Relaxed structures: F-43m ZnS(110) on R-3 MgTiO3(01-12)

4 cells of ZnS(110) on 3 of MgTiO3(01-12), with [001] along [01-1-1]; the film is strained by +1.4% and −0.4% in the plane and −0.5% along its normal. The learned potential PET-MAD placed the film on the substrate, for up to three pairs of terminations. DFT then relaxed up to 6 Å on each side of the interface, with the rest of the substrate held and the rest of the film rigid, and the same atoms of each slab alone.

The interface (30 Mg, 90 O, 40 S, 30 Ti and 40 Zn atoms), relaxed in r2SCAN+rVV10:
230
Lattice="0 5.4458 0 -15.1338 0 0 0 0 50.4" pbc="T T F"
O -10.795 3.89 7.057
O -5.751 3.89 7.057
O -0.706 3.89 7.057
O -11.695 1.094 7.182
O -6.65 1.094 7.182
O -1.605 1.094 7.182
Mg -12.48 2.95 7.487
Mg -7.435 2.95 7.487
Mg -2.391 2.95 7.487
Ti -10.278 0.079 7.582
Ti -5.234 0.079 7.582
Ti -0.189 0.079 7.582
O -14.071 1.642 8.053
O -9.027 1.642 8.053
O -3.982 1.642 8.053
O -13.549 4.521 8.204
O -8.505 4.521 8.204
O -3.46 4.521 8.204
Ti -12.718 0.558 8.936
Ti -7.674 0.558 8.936
Ti -2.629 0.558 8.936
Mg -15.068 3.153 8.947
Mg -10.023 3.153 8.947
Mg -4.978 3.153 8.947
O -10.93 5.251 9.304
O -5.886 5.251 9.304
O -0.841 5.251 9.304
O -11.895 2.476 9.427
O -6.851 2.476 9.427
O -1.806 2.476 9.427
O -13.325 0.663 10.69
O -8.28 0.663 10.69
O -3.236 0.663 10.69
O -14.285 3.347 10.827
O -9.241 3.347 10.827
O -4.196 3.347 10.827
Ti -12.599 2.595 11.123
Ti -7.554 2.595 11.123
Ti -2.51 2.595 11.123
Mg -10.093 5.286 11.143
Mg -5.049 5.286 11.143
Mg -0.004 5.286 11.143
O -11.073 1.432 11.949
O -6.029 1.432 11.949
O -0.984 1.432 11.949
O -11.623 3.998 11.863
O -6.578 3.998 11.863
O -1.534 3.998 11.863
Mg -12.611 0.131 12.674
Mg -7.567 0.131 12.674
Mg -2.522 0.131 12.674
Ti -10.089 2.844 12.68
Ti -5.045 2.844 12.68
Ti 0 2.844 12.68
O -13.453 2.078 12.968
O -8.409 2.078 12.968
O -3.364 2.078 12.968
O -14.437 4.775 13.083
O -9.393 4.775 13.083
O -4.348 4.775 13.083
O -10.786 2.989 14.409
O -5.741 2.989 14.409
O -0.697 2.989 14.409
O -11.77 0.241 14.523
O -6.725 0.241 14.523
O -1.68 0.241 14.523
Mg -12.611 2.188 14.818
Mg -7.567 2.188 14.818
Mg -2.522 2.188 14.818
Ti -10.089 4.92 14.812
Ti -5.045 4.92 14.812
Ti 0 4.92 14.812
O -14.15 0.886 15.543
O -9.105 0.886 15.543
O -4.061 0.886 15.543
O -13.595 3.769 15.64
O -8.551 3.769 15.64
O -3.506 3.769 15.64
Mg -10.089 2.467 16.365
Mg -5.045 2.467 16.365
Mg 0 2.467 16.365
Ti -12.611 5.181 16.371
Ti -7.567 5.181 16.371
Ti -2.522 5.181 16.371
O -10.931 4.414 16.66
O -5.886 4.414 16.66
O -0.842 4.414 16.66
O -11.915 1.666 16.775
O -6.87 1.666 16.775
O -1.826 1.666 16.775
O -13.308 5.325 18.1
O -8.263 5.325 18.1
O -3.219 5.325 18.1
O -14.292 2.578 18.215
O -9.247 2.578 18.215
O -4.203 2.578 18.215
Ti -12.611 1.811 18.504
Ti -7.567 1.811 18.504
Ti -2.522 1.811 18.504
Mg -10.089 4.525 18.51
Mg -5.045 4.525 18.51
Mg 0 4.525 18.51
O -6.592 3.214 19.24
O -1.539 3.214 19.232
O -6.038 0.647 19.334
O -11.071 0.663 19.328
O -0.988 0.652 19.319
O -11.624 3.216 19.251
Ti -0.006 2.055 20.049
Mg -12.593 4.813 20.048
Mg -2.534 4.798 20.031
Ti -10.104 2.07 20.105
Ti -5.058 2.053 20.062
Mg -7.558 4.808 20.085
O -13.455 1.301 20.341
O -3.369 1.299 20.343
O -8.421 1.294 20.375
O -14.423 3.99 20.477
O -9.367 3.989 20.546
O -4.369 3.997 20.457
O -10.775 2.142 21.813
O -5.777 2.161 21.753
O -0.68 2.161 21.754
O -1.684 4.901 21.876
O -11.732 4.958 21.898
O -6.75 4.93 22.021
Mg -2.509 1.441 22.181
Mg -12.668 1.485 22.184
Mg -7.633 1.458 22.232
Ti -15.064 4.102 22.223
Ti -4.979 4.112 22.21
Ti -9.877 4.118 22.353
O -14.191 0.123 22.929
O -4.056 0.106 22.925
O -3.511 2.996 22.938
O -13.62 3.014 23.069
O -8.541 3.006 23.15
O -9.062 0.154 23.19
Ti -12.459 4.512 23.527
Ti -2.387 4.471 23.589
Mg -4.974 1.698 23.701
Mg -0.046 1.706 23.795
Mg -10.259 1.697 23.876
O -5.847 3.485 23.909
O -0.926 3.536 23.885
O -10.97 3.585 23.874
Ti -7.29 4.495 23.854
O -1.801 0.693 24.229
O -12.058 0.693 24.34
O -6.527 0.597 24.516
S -3.753 2.48 26.085
Zn -12.793 1.135 26.218
Zn -1.821 1.199 26.182
S -14.83 2.225 26.243
Zn -5.83 1.301 26.34
S -7.503 2.876 26.283
S -11.048 2.55 26.446
Zn -9.161 1.567 26.998
Zn -14.949 3.759 27.992
Zn -3.654 3.788 28.001
S -1.738 5.126 27.982
S -13.066 5.158 28.072
S -5.479 5.294 28.101
Zn -11.18 3.899 28.272
Zn -7.323 3.959 28.285
S -9.253 5.229 28.313
Zn -1.715 1.055 29.928
Zn -13.123 1.092 29.976
Zn -5.439 1.141 30.04
S -14.985 2.481 29.983
S -3.58 2.506 29.977
Zn -9.291 1.204 30.144
S -11.213 2.466 30.087
S -7.356 2.485 30.058
Zn -14.96 3.848 31.913
Zn -11.176 3.848 31.913
Zn -7.393 3.848 31.913
Zn -3.609 3.848 31.913
S -13.068 5.209 31.913
S -9.284 5.209 31.913
S -5.501 5.209 31.913
S -1.718 5.209 31.913
Zn -13.068 1.125 33.802
Zn -9.284 1.125 33.802
Zn -5.501 1.125 33.802
Zn -1.718 1.125 33.802
S -14.96 2.486 33.802
S -11.176 2.486 33.802
S -7.393 2.486 33.802
S -3.609 2.486 33.802
Zn -14.96 3.848 35.692
Zn -11.176 3.848 35.692
Zn -7.393 3.848 35.692
Zn -3.609 3.848 35.692
S -13.068 5.209 35.692
S -9.284 5.209 35.692
S -5.501 5.209 35.692
S -1.718 5.209 35.692
Zn -13.068 1.125 37.581
Zn -9.284 1.125 37.581
Zn -5.501 1.125 37.581
Zn -1.718 1.125 37.581
S -14.96 2.486 37.581
S -11.176 2.486 37.581
S -7.393 2.486 37.581
S -3.609 2.486 37.581
Zn -14.958 3.858 39.442
Zn -11.175 3.858 39.442
Zn -7.391 3.858 39.442
Zn -3.608 3.858 39.442
S -13.066 5.226 39.489
S -9.283 5.226 39.489
S -5.5 5.226 39.489
S -1.716 5.226 39.489
S -14.958 2.486 41.34
S -11.175 2.486 41.34
S -7.392 2.486 41.34
S -3.608 2.486 41.34
Zn -13.066 1.123 41.438
Zn -9.283 1.123 41.438
Zn -5.499 1.123 41.438
Zn -1.716 1.123 41.438
Zn -14.962 4.23 42.794
Zn -11.178 4.23 42.794
Zn -7.395 4.23 42.794
Zn -3.612 4.23 42.794
S -13.069 5.294 43.36
S -9.286 5.294 43.36
S -5.503 5.294 43.36
S -1.719 5.294 43.36

The strained slab of F-43m ZnS(110) alone (40 S and 40 Zn atoms), relaxed in r2SCAN+rVV10:
80
Lattice="0 5.4458 0 -15.1338 0 0 0 0 30.24" pbc="T T F"
S -14.966 2.572 6.506
S -11.182 2.571 6.506
S -7.399 2.572 6.506
S -3.615 2.572 6.505
Zn -13.075 1.509 7.072
Zn -9.291 1.509 7.072
Zn -5.509 1.51 7.072
Zn -1.724 1.509 7.071
Zn -14.963 3.846 8.429
Zn -11.18 3.846 8.429
Zn -7.396 3.846 8.429
Zn -3.612 3.846 8.429
S -13.072 5.209 8.529
S -9.288 5.209 8.53
S -5.505 5.209 8.529
S -1.721 5.21 8.529
Zn -13.072 1.136 10.425
Zn -9.288 1.137 10.426
Zn -5.505 1.136 10.425
Zn -1.722 1.137 10.425
S -14.963 2.504 10.379
S -11.181 2.504 10.38
S -7.396 2.504 10.38
S -3.614 2.504 10.379
Zn -14.964 3.845 12.287
Zn -11.181 3.845 12.287
Zn -7.397 3.845 12.287
Zn -3.614 3.845 12.287
S -13.073 5.206 12.287
S -9.289 5.206 12.287
S -5.506 5.206 12.287
S -1.722 5.206 12.287
Zn -13.073 1.122 14.176
Zn -9.289 1.122 14.176
Zn -5.506 1.122 14.176
Zn -1.722 1.122 14.176
S -14.964 2.483 14.176
S -11.181 2.483 14.176
S -7.397 2.483 14.176
S -3.614 2.483 14.176
Zn -14.964 3.845 16.066
Zn -11.181 3.845 16.066
Zn -7.397 3.845 16.066
Zn -3.614 3.845 16.066
S -13.073 5.206 16.066
S -9.289 5.206 16.066
S -5.506 5.206 16.066
S -1.722 5.206 16.066
Zn -13.073 1.122 17.956
Zn -9.289 1.122 17.956
Zn -5.506 1.122 17.956
Zn -1.722 1.122 17.956
S -14.964 2.483 17.956
S -11.181 2.483 17.956
S -7.397 2.483 17.956
S -3.614 2.483 17.956
Zn -14.963 3.854 19.816
Zn -11.18 3.854 19.816
Zn -7.396 3.854 19.816
Zn -3.613 3.854 19.816
S -13.071 5.223 19.864
S -9.288 5.223 19.864
S -5.504 5.223 19.864
S -1.721 5.223 19.864
S -14.963 2.483 21.714
S -11.18 2.483 21.714
S -7.396 2.483 21.714
S -3.613 2.483 21.714
Zn -13.071 1.119 21.812
Zn -9.287 1.119 21.812
Zn -5.504 1.119 21.812
Zn -1.721 1.119 21.812
Zn -14.967 4.227 23.169
Zn -11.183 4.227 23.169
Zn -7.4 4.227 23.169
Zn -3.616 4.227 23.169
S -13.074 5.291 23.735
S -9.291 5.291 23.735
S -5.507 5.291 23.735
S -1.724 5.291 23.735
